Relaxed surfaces of Y3Ge4 (Cmcm)

Miller indices refer to the conventional cell with roughly a = 4.1 Å, b = 10.7 Å, c = 14.3 Å. A slab's termination, or an adsorbate's site, needn't be the most stable one. Unless it was free, the lattice is the bulk crystal's, which may come from another functional.

A (010) slab (32 Ge and 24 Y atoms), relaxed in r2SCAN:
56
Lattice="8.1511 0 0 0 14.2658 0 0 0 25.9725" pbc="T T F"
Ge 0 7.609 8.135
Y 0 10.699 8.138
Ge 0 13.79 8.135
Y 4.076 10.699 8.244
Ge 2.109 8.716 8.88
Ge 6.042 8.716 8.88
Ge 2.109 12.683 8.88
Ge 6.042 12.683 8.88
Y 1.928 1.356 9.578
Y 6.223 1.356 9.578
Y 1.928 5.776 9.578
Y 6.223 5.776 9.578
Ge 4.076 3.566 9.826
Ge 0 3.566 9.973
Ge 2.027 10.699 10.6
Ge 6.124 10.699 10.6
Y 0 8.55 11.188
Y 4.076 8.518 11.221
Y 0 12.849 11.188
Y 4.076 12.88 11.221
Ge 4.076 1.577 11.585
Ge 4.076 5.556 11.585
Ge 0 1.555 11.757
Ge 0 5.578 11.757
Y 2.056 3.566 12.429
Y 6.095 3.566 12.429
Ge 2.017 0 12.986
Ge 6.134 0 12.986
Ge 2.017 7.133 12.986
Ge 6.134 7.133 12.986
Y 2.056 10.699 13.543
Y 6.095 10.699 13.543
Ge 0 8.688 14.216
Ge 0 12.711 14.216
Ge 4.076 8.71 14.388
Ge 4.076 12.689 14.388
Y 0 1.417 14.784
Y 4.076 1.385 14.752
Y 0 5.716 14.784
Y 4.076 5.748 14.752
Ge 2.027 3.566 15.372
Ge 6.124 3.566 15.372
Ge 0 10.699 16
Ge 4.076 10.699 16.147
Y 1.928 8.489 16.395
Y 6.223 8.489 16.395
Y 1.928 12.909 16.395
Y 6.223 12.909 16.395
Ge 2.109 1.583 17.093
Ge 6.042 1.583 17.093
Ge 2.109 5.55 17.093
Ge 6.042 5.55 17.093
Y 4.076 3.566 17.729
Ge 0 0.476 17.838
Y 0 3.566 17.835
Ge 0 6.657 17.838

A (010) slab with Ge2 beyond the crystal's formula (34 Ge and 24 Y atoms), relaxed in r2SCAN:
58
Lattice="8.1511 0 0 0 14.2658 0 0 0 25.9725" pbc="T T F"
Ge 0 7.617 7.957
Ge 4.076 7.582 7.959
Y 4.076 10.742 8.124
Ge 4.076 13.757 8.143
Y 0 10.677 8.174
Ge 2.05 8.772 8.904
Ge 6.101 8.772 8.904
Ge 1.949 12.672 8.898
Ge 6.202 12.672 8.898
Y 2.036 5.796 9.501
Y 6.115 5.796 9.501
Y 2.144 1.348 9.568
Y 6.007 1.348 9.568
Ge 0 3.522 9.871
Ge 4.076 3.575 9.946
Ge 2.043 10.721 10.644
Ge 6.108 10.721 10.644
Y 0 8.54 11.218
Y 4.076 8.523 11.218
Y 4.076 12.837 11.199
Y 0 12.88 11.227
Ge 0 1.579 11.603
Ge 0 5.572 11.638
Ge 4.076 1.564 11.736
Ge 4.076 5.573 11.662
Y 2.027 3.585 12.408
Y 6.124 3.585 12.408
Ge 2.067 0 12.986
Ge 6.084 0 12.986
Ge 2.029 7.133 12.986
Ge 6.123 7.133 12.986
Y 2.027 10.681 13.565
Y 6.124 10.681 13.565
Ge 4.076 12.702 14.237
Ge 0 8.693 14.334
Ge 4.076 8.692 14.31
Ge 0 12.687 14.37
Y 0 1.386 14.745
Y 4.076 1.429 14.774
Y 0 5.726 14.754
Y 4.076 5.743 14.755
Ge 2.043 3.545 15.328
Ge 6.108 3.545 15.328
Ge 4.076 10.691 16.027
Ge 0 10.744 16.102
Y 2.144 12.918 16.404
Y 6.007 12.918 16.404
Y 2.036 8.47 16.472
Y 6.115 8.47 16.472
Ge 1.949 1.593 17.075
Ge 6.202 1.593 17.075
Ge 2.05 5.494 17.069
Ge 6.101 5.494 17.069
Ge 4.076 0.509 17.83
Y 4.076 3.524 17.849
Y 0 3.589 17.799
Ge 0 6.649 18.016
Ge 4.076 6.683 18.013

A (010) slab with Ge2 beyond the crystal's formula (18 Ge and 12 Y atoms), relaxed in r2SCAN:
30
Lattice="4.0756 0 0 0 14.2658 0 0 0 25.9725" pbc="T T F"
Ge 0 7.649 7.945
Ge 0 13.75 7.945
Y 0 10.699 8.1
Ge 2.038 8.776 8.955
Ge 2.038 12.623 8.955
Y 2.038 1.329 9.48
Y 2.038 5.804 9.48
Ge 0 3.566 9.907
Ge 2.038 10.699 10.694
Y 0 8.53 11.235
Y 0 12.869 11.235
Ge 0 1.566 11.634
Ge 0 5.567 11.634
Y 2.038 3.566 12.372
Ge 2.038 0 12.986
Ge 2.038 7.133 12.986
Y 2.038 10.699 13.601
Ge 0 8.699 14.339
Ge 0 12.7 14.339
Y 0 1.397 14.737
Y 0 5.736 14.737
Ge 2.038 3.566 15.279
Ge 0 10.699 16.066
Y 2.038 8.462 16.492
Y 2.038 12.937 16.492
Ge 2.038 1.643 17.018
Ge 2.038 5.49 17.018
Y 0 3.566 17.873
Ge 0 0.516 18.027
Ge 0 6.617 18.027

A (010) slab with Ge6 beyond the crystal's formula (38 Ge and 24 Y atoms), relaxed in r2SCAN:
62
Lattice="4.0756 0 0 0 28.5316 0 0 0 28.5395" pbc="T T F"
Ge 0 22.859 7.988
Ge 2.038 21.706 9.137
Ge 2.038 7.621 9.217
Ge 2.038 13.729 9.22
Ge 2.038 28.081 9.257
Y 2.038 10.713 9.372
Y 2.038 24.862 9.402
Ge 0 26.858 10.103
Ge 0 8.791 10.154
Ge 0 12.626 10.267
Ge 0 22.945 10.568
Y 0 5.806 10.719
Y 0 20.005 10.7
Y 0 1.318 10.773
Y 0 15.583 10.771
Ge 2.038 3.557 11.152
Ge 2.038 17.814 11.2
Ge 0 10.693 11.973
Ge 0 25.009 11.965
Y 2.038 8.529 12.479
Y 2.038 12.866 12.529
Y 2.038 27.163 12.512
Y 2.038 22.77 12.646
Ge 2.038 1.573 12.918
Ge 2.038 5.527 12.852
Ge 2.038 15.827 12.925
Ge 2.038 19.827 12.91
Y 0 17.851 13.649
Y 0 3.552 13.659
Ge 0 6.987 14.026
Ge 0 0 14.27
Ge 0 14.266 14.27
Ge 0 21.545 14.514
Y 0 10.68 14.89
Y 0 24.979 14.88
Ge 2.038 8.705 15.629
Ge 2.038 12.704 15.615
Ge 2.038 26.958 15.622
Ge 2.038 23.004 15.688
Y 2.038 5.761 15.893
Y 2.038 1.368 16.028
Y 2.038 15.665 16.011
Y 2.038 20.003 16.06
Ge 0 3.523 16.575
Ge 0 17.839 16.566
Ge 2.038 10.717 17.339
Ge 2.038 24.975 17.388
Y 0 8.527 17.84
Y 0 12.948 17.768
Y 0 22.726 17.82
Y 0 27.213 17.767
Ge 0 5.587 17.971
Ge 0 15.906 18.273
Ge 0 1.674 18.437
Ge 0 19.741 18.385
Y 2.038 3.669 19.137
Y 2.038 17.818 19.167
Ge 2.038 0.45 19.282
Ge 2.038 14.803 19.319
Ge 2.038 20.911 19.322
Ge 2.038 6.826 19.402
Ge 0 5.673 20.552

A (010) slab with Ge8Y beyond the crystal's formula (36 Ge and 22 Y atoms), relaxed in r2SCAN:
58
Lattice="8.1511 0 0 0 14.2658 0 0 0 25.9725" pbc="T T F"
Y 0 10.699 8.011
Ge 4.076 7.416 8.219
Ge 4.076 13.983 8.219
Ge 0 7.497 8.274
Ge 0 13.902 8.274
Ge 2.108 8.883 8.6
Ge 6.043 8.883 8.6
Ge 2.108 12.515 8.6
Ge 6.043 12.515 8.6
Y 2.044 1.368 9.563
Y 6.107 1.368 9.563
Y 2.044 5.765 9.563
Y 6.107 5.765 9.563
Ge 0 3.566 10.013
Ge 4.076 3.566 10.043
Ge 2.017 10.699 10.57
Ge 6.134 10.699 10.57
Y 4.076 8.579 11.127
Y 4.076 12.82 11.127
Y 0 8.588 11.156
Y 0 12.81 11.156
Ge 0 1.557 11.724
Ge 0 5.576 11.724
Ge 4.076 1.56 11.755
Ge 4.076 5.573 11.755
Y 2.036 3.566 12.482
Y 6.115 3.566 12.482
Ge 2.038 0 12.986
Ge 6.113 0 12.986
Ge 2.038 7.133 12.986
Ge 6.113 7.133 12.986
Y 2.036 10.699 13.49
Y 6.115 10.699 13.49
Ge 0 8.69 14.248
Ge 4.076 8.693 14.218
Ge 0 12.709 14.248
Ge 4.076 12.706 14.218
Y 4.076 1.446 14.846
Y 0 1.455 14.817
Y 0 5.677 14.817
Y 4.076 5.687 14.846
Ge 2.017 3.566 15.403
Ge 6.134 3.566 15.403
Ge 4.076 10.699 15.929
Ge 0 10.699 15.959
Y 2.044 8.501 16.41
Y 6.107 8.501 16.41
Y 2.044 12.898 16.41
Y 6.107 12.898 16.41
Ge 2.108 1.75 17.373
Ge 6.043 1.75 17.373
Ge 2.108 5.382 17.373
Ge 6.043 5.382 17.373
Ge 0 0.364 17.699
Ge 0 6.769 17.699
Ge 4.076 0.283 17.754
Ge 4.076 6.85 17.754
Y 0 3.566 17.962

A (010) slab with Ge6Y beyond the crystal's formula (34 Ge and 22 Y atoms), relaxed in r2SCAN:
56
Lattice="8.1511 0 0 0 14.2658 0 0 0 25.9725" pbc="T T F"
Ge 0 7.44 8.142
Y 4.076 10.752 8.124
Ge 4.076 7.487 8.327
Ge 4.076 13.808 8.386
Ge 1.977 8.895 8.571
Ge 6.175 8.895 8.571
Ge 1.944 12.687 8.894
Ge 6.208 12.687 8.894
Y 1.998 5.771 9.55
Y 6.153 5.771 9.55
Y 2.089 1.371 9.592
Y 6.062 1.371 9.592
Ge 0 3.517 9.927
Ge 4.076 3.572 9.994
Ge 2.101 10.69 10.565
Ge 6.05 10.69 10.565
Y 0 8.569 11.115
Y 0 12.829 11.143
Y 4.076 8.545 11.201
Y 4.076 12.829 11.264
Ge 0 1.541 11.681
Ge 4.076 1.584 11.708
Ge 4.076 5.549 11.686
Ge 0 5.605 11.748
Y 2.016 3.582 12.47
Y 6.136 3.582 12.47
Ge 2.021 0 12.986
Ge 6.131 0 12.986
Ge 1.987 7.133 12.986
Ge 6.164 7.133 12.986
Y 2.016 10.684 13.503
Y 6.136 10.684 13.503
Ge 0 8.661 14.225
Ge 4.076 8.716 14.286
Ge 0 12.725 14.292
Ge 4.076 12.682 14.264
Y 4.076 1.437 14.708
Y 0 1.437 14.829
Y 4.076 5.721 14.771
Y 0 5.696 14.858
Ge 2.101 3.576 15.408
Ge 6.05 3.576 15.408
Ge 0 10.748 16.046
Ge 4.076 10.694 15.979
Y 1.998 8.495 16.423
Y 6.153 8.495 16.423
Y 2.089 12.895 16.38
Y 6.062 12.895 16.38
Ge 1.944 1.579 17.079
Ge 6.208 1.579 17.079
Ge 1.977 5.371 17.402
Ge 6.175 5.371 17.402
Ge 4.076 0.458 17.586
Ge 4.076 6.779 17.645
Y 4.076 3.513 17.849
Ge 0 6.825 17.831

A (010) slab with Ge2 beyond the crystal's formula (34 Ge and 24 Y atoms), relaxed in r2SCAN:
58
Lattice="4.0756 0 0 0 28.5316 0 0 0 25.9725" pbc="T T F"
Ge 0 21.851 7.932
Ge 0 28.009 7.919
Ge 0 13.768 7.995
Y 0 25.003 8.071
Y 0 10.585 8.252
Ge 2.038 23.066 8.788
Ge 2.038 12.558 8.861
Ge 2.038 26.922 8.99
Ge 2.038 8.663 9.062
Y 2.038 20.066 9.44
Y 2.038 1.348 9.504
Y 2.038 15.573 9.484
Y 2.038 5.78 9.669
Ge 0 3.618 9.906
Ge 0 17.812 9.864
Ge 2.038 10.644 10.662
Ge 2.038 24.965 10.65
Y 0 22.794 11.145
Y 0 12.871 11.241
Y 0 27.141 11.231
Y 0 8.533 11.312
Ge 0 1.563 11.64
Ge 0 15.823 11.633
Ge 0 19.787 11.579
Ge 0 5.566 11.722
Y 2.038 3.549 12.409
Y 2.038 17.808 12.37
Ge 2.038 21.255 12.737
Ge 2.038 0 12.986
Ge 2.038 14.266 12.986
Ge 2.038 7.276 13.236
Y 2.038 10.723 13.603
Y 2.038 24.983 13.563
Ge 0 12.708 14.339
Ge 0 22.966 14.25
Ge 0 26.968 14.332
Ge 0 8.745 14.394
Y 0 1.391 14.742
Y 0 15.66 14.732
Y 0 19.999 14.661
Y 0 5.738 14.827
Ge 2.038 3.566 15.323
Ge 2.038 17.887 15.311
Ge 0 10.719 16.108
Ge 0 24.914 16.067
Y 2.038 22.751 16.304
Y 2.038 8.466 16.532
Y 2.038 12.959 16.489
Y 2.038 27.184 16.468
Ge 2.038 19.869 16.911
Ge 2.038 1.609 16.983
Ge 2.038 15.974 17.111
Ge 2.038 5.466 17.184
Y 0 17.947 17.72
Y 0 3.529 17.902
Ge 0 6.681 18.04
Ge 0 14.764 17.978
Ge 0 0.523 18.054

A (010) slab with Ge2Y3 beyond the crystal's formula (30 Ge and 24 Y atoms), relaxed in r2SCAN:
54
Lattice="8.1511 0 0 0 14.2658 0 0 0 25.9725" pbc="T T F"
Ge 0 13.804 8.111
Y 4.076 10.626 8.242
Y 0 10.709 8.204
Ge 2.113 12.679 8.874
Ge 6.038 12.679 8.874
Ge 2.021 8.708 8.956
Ge 6.13 8.708 8.956
Y 1.925 1.374 9.582
Y 6.226 1.374 9.582
Y 2.029 5.808 9.632
Y 6.122 5.808 9.632
Ge 4.076 3.604 9.828
Ge 0 3.648 9.887
Ge 2.035 10.693 10.577
Ge 6.117 10.693 10.577
Y 4.076 8.545 11.218
Y 0 8.553 11.205
Y 0 12.878 11.192
Y 4.076 12.907 11.229
Ge 4.076 1.593 11.582
Ge 0 1.561 11.749
Ge 0 5.577 11.698
Ge 4.076 5.572 11.663
Y 2.042 3.565 12.424
Y 6.109 3.565 12.424
Ge 2.013 0 12.986
Ge 6.138 0 12.986
Ge 2.039 7.133 12.986
Ge 6.112 7.133 12.986
Y 2.042 10.701 13.548
Y 6.109 10.701 13.548
Ge 0 12.705 14.224
Ge 0 8.689 14.275
Ge 4.076 8.693 14.309
Ge 4.076 12.673 14.39
Y 4.076 1.359 14.744
Y 0 1.388 14.78
Y 0 5.713 14.768
Y 4.076 5.721 14.754
Ge 2.035 3.572 15.396
Ge 6.117 3.572 15.396
Ge 0 10.618 16.086
Ge 4.076 10.662 16.144
Y 2.029 8.458 16.341
Y 6.122 8.458 16.341
Y 1.925 12.892 16.39
Y 6.226 12.892 16.39
Ge 2.021 5.558 17.017
Ge 6.13 5.558 17.017
Ge 2.113 1.587 17.099
Ge 6.038 1.587 17.099
Y 4.076 3.64 17.73
Y 0 3.557 17.768
Ge 0 0.462 17.861

A (010) slab with Ge6Y beyond the crystal's formula (18 Ge and 10 Y atoms), relaxed in r2SCAN:
28
Lattice="4.0756 0 0 0 14.2658 0 0 0 25.9725" pbc="T T F"
Ge 0 7.547 8.436
Ge 0 13.851 8.436
Ge 2.038 9.036 8.572
Ge 2.038 12.363 8.572
Y 2.038 1.391 9.493
Y 2.038 5.742 9.493
Ge 0 3.566 9.988
Ge 2.038 10.699 10.619
Y 0 8.634 11.192
Y 0 12.765 11.192
Ge 0 1.544 11.686
Ge 0 5.589 11.686
Y 2.038 3.566 12.437
Ge 2.038 0 12.986
Ge 2.038 7.133 12.986
Y 2.038 10.699 13.536
Ge 0 8.677 14.286
Ge 0 12.722 14.286
Y 0 1.501 14.781
Y 0 5.632 14.781
Ge 2.038 3.566 15.353
Ge 0 10.699 15.985
Y 2.038 8.524 16.479
Y 2.038 12.875 16.479
Ge 2.038 1.903 17.401
Ge 2.038 5.23 17.401
Ge 0 0.414 17.537
Ge 0 6.718 17.537

A (010) slab with Ge8Y beyond the crystal's formula (36 Ge and 22 Y atoms), relaxed in r2SCAN:
58
Lattice="8.1511 0 0 0 14.2658 0 0 0 25.9725" pbc="T T F"
Ge 0 7.327 8.099
Y 4.076 10.739 8.104
Ge 4.076 13.747 8.12
Ge 4.076 7.439 8.227
Ge 1.972 8.811 8.5
Ge 6.179 8.811 8.5
Ge 0 10.951 8.49
Ge 1.946 12.702 8.959
Ge 6.205 12.702 8.959
Y 2.136 1.347 9.587
Y 6.015 1.347 9.587
Y 2.015 5.763 9.553
Y 6.137 5.763 9.553
Ge 0 3.501 9.924
Ge 4.076 3.568 10.019
Ge 2.109 10.698 10.6
Ge 6.042 10.698 10.6
Y 0 8.625 11.055
Y 4.076 8.527 11.158
Y 4.076 12.84 11.218
Y 0 12.855 11.231
Ge 0 1.561 11.644
Ge 4.076 1.572 11.743
Ge 0 5.613 11.743
Ge 4.076 5.563 11.716
Y 2.009 3.586 12.462
Y 6.142 3.586 12.462
Ge 2.056 0 12.986
Ge 6.095 0 12.986
Ge 1.994 7.133 12.986
Ge 6.157 7.133 12.986
Y 2.009 10.68 13.51
Y 6.142 10.68 13.51
Ge 0 8.653 14.23
Ge 4.076 12.694 14.23
Ge 4.076 8.703 14.257
Ge 0 12.705 14.329
Y 0 1.411 14.741
Y 4.076 1.425 14.755
Y 4.076 5.738 14.815
Y 0 5.641 14.918
Ge 2.109 3.568 15.373
Ge 6.042 3.568 15.373
Ge 4.076 10.697 15.954
Ge 0 10.765 16.049
Y 2.015 8.503 16.42
Y 6.137 8.503 16.42
Y 2.136 12.919 16.385
Y 6.015 12.919 16.385
Ge 1.946 1.564 17.014
Ge 6.205 1.564 17.014
Ge 0 3.315 17.482
Ge 1.972 5.455 17.472
Ge 6.179 5.455 17.472
Ge 4.076 6.827 17.745
Ge 4.076 0.518 17.853
Y 4.076 3.527 17.868
Ge 0 6.939 17.873

A (010) slab with Ge2Y3 beyond the crystal's formula (22 Ge and 18 Y atoms), relaxed in r2SCAN:
40
Lattice="4.0756 0 0 0 14.2658 0 0 0 30.328" pbc="T T F"
Y 0 10.699 7.761
Ge 2.038 8.7 8.45
Ge 2.038 12.699 8.45
Y 2.038 1.372 9.147
Y 2.038 5.761 9.147
Ge 0 3.566 9.354
Ge 2.038 10.699 10.036
Y 0 8.527 10.73
Y 0 12.872 10.73
Ge 0 1.552 11.199
Ge 0 5.581 11.199
Y 2.038 3.566 11.956
Ge 2.038 7.194 12.551
Ge 2.038 14.204 12.551
Y 2.038 10.699 13.024
Ge 0 8.701 13.801
Ge 0 12.698 13.801
Y 0 1.363 14.3
Y 0 5.77 14.3
Ge 2.038 3.566 14.88
Ge 0 10.699 15.448
Y 2.038 8.496 16.028
Y 2.038 12.903 16.028
Ge 2.038 1.568 16.527
Ge 2.038 5.565 16.527
Y 0 3.566 17.304
Ge 0 0.062 17.777
Ge 0 7.071 17.777
Y 0 10.699 18.372
Ge 2.038 8.685 19.129
Ge 2.038 12.713 19.129
Y 2.038 1.394 19.598
Y 2.038 5.739 19.598
Ge 0 3.566 20.292
Ge 2.038 10.699 20.974
Y 0 8.504 21.181
Y 0 12.894 21.181
Ge 0 1.567 21.878
Ge 0 5.566 21.878
Y 2.038 3.566 22.567

A (010) slab with O added as an adsorbate (32 Ge, 1 O and 24 Y atoms), relaxed in RPBE with the first 30 atoms held:
57
Lattice="8.2291 0 0 0 14.4651 0 0 0 26.0981" pbc="T T F"
Ge 0 7.692 6.841
Ge 0 14.005 6.841
Y 0 10.849 6.917
Y 4.115 10.849 7.009
Ge 2.138 8.83 7.624
Ge 6.091 8.83 7.624
Ge 2.138 12.868 7.624
Ge 6.091 12.868 7.624
Y 1.947 1.366 8.375
Y 6.282 1.366 8.375
Y 1.947 5.866 8.375
Y 6.282 5.866 8.375
Ge 4.115 3.616 8.588
Ge 0 3.616 8.732
Ge 2.048 10.849 9.381
Ge 6.181 10.849 9.381
Y 4.115 8.64 10.001
Y 0 8.671 9.963
Y 0 13.027 9.963
Y 4.115 13.057 10.001
Ge 4.115 1.598 10.399
Ge 4.115 5.634 10.399
Ge 0 1.578 10.567
Ge 0 5.654 10.567
Y 2.076 3.616 11.244
Y 6.153 3.616 11.244
Ge 2.04 0 11.799
Ge 6.189 0 11.799
Ge 2.04 7.233 11.799
Ge 6.189 7.233 11.799
Y 2.054 10.922 12.375
Y 6.175 10.922 12.375
Ge 0 8.86 13.033
Ge 4.115 8.792 13.05
Ge 4.115 12.919 13.142
Ge 0 12.954 13.209
Y 4.115 1.474 13.583
Y 0 5.822 13.62
Y 4.115 5.822 13.584
Y 0 1.425 13.65
Ge 2.028 3.658 14.229
Ge 6.201 3.658 14.229
Ge 4.115 10.65 14.803
Ge 0 10.903 14.887
Y 1.949 8.619 15.202
Y 6.28 8.619 15.202
Y 2.319 13.095 15.577
Y 5.91 13.095 15.577
Ge 2.14 1.683 15.94
Ge 6.089 1.683 15.94
Ge 2.149 5.678 15.963
Ge 6.08 5.678 15.963
Y 4.115 3.672 16.608
O 4.115 13.08 16.6
Y 0 3.673 16.692
Ge 0 6.807 16.723
Ge 0 0.602 16.838

A (010) slab with O added as an adsorbate (32 Ge, 1 O and 24 Y atoms), relaxed in RPBE with the first 30 atoms held:
57
Lattice="8.2291 0 0 0 14.4651 0 0 0 26.0981" pbc="T T F"
Ge 0 7.692 6.841
Ge 0 14.005 6.841
Y 0 10.849 6.917
Y 4.115 10.849 7.009
Ge 2.138 8.83 7.624
Ge 6.091 8.83 7.624
Ge 2.138 12.868 7.624
Ge 6.091 12.868 7.624
Y 1.947 1.366 8.375
Y 6.282 1.366 8.375
Y 1.947 5.866 8.375
Y 6.282 5.866 8.375
Ge 4.115 3.616 8.588
Ge 0 3.616 8.732
Ge 2.048 10.849 9.381
Ge 6.181 10.849 9.381
Y 4.115 8.64 10.001
Y 0 8.671 9.963
Y 0 13.027 9.963
Y 4.115 13.057 10.001
Ge 4.115 1.598 10.399
Ge 4.115 5.634 10.399
Ge 0 1.578 10.567
Ge 0 5.654 10.567
Y 2.076 3.616 11.244
Y 6.153 3.616 11.244
Ge 2.04 0 11.799
Ge 6.189 0 11.799
Ge 2.04 7.233 11.799
Ge 6.189 7.233 11.799
Y 2.088 10.858 12.348
Y 6.158 10.852 12.351
Ge 0.013 8.81 13.028
Ge 0.009 12.889 13.015
Ge 4.109 8.834 13.196
Ge 4.125 12.881 13.194
Y 0.038 1.448 13.635
Y 4.1 1.431 13.637
Y 0.027 5.802 13.623
Y 4.081 5.823 13.566
Ge 6.213 3.609 14.174
Ge 2.041 3.629 14.285
Ge 0.038 10.837 14.851
Ge 4.112 10.836 15.011
Y 1.95 8.584 15.232
Y 6.287 8.627 15.214
Y 6.297 13.013 15.237
Y 1.969 13.111 15.218
Ge 6.049 5.718 15.733
Ge 6.083 1.417 15.886
Ge 2.108 5.634 16.019
Ge 2.134 1.626 16.059
Ge 0.006 0.338 16.705
Y 4.239 3.612 16.694
Y 7.995 3.567 16.804
Ge 8.148 6.683 16.818
O 6.056 2.796 17.492
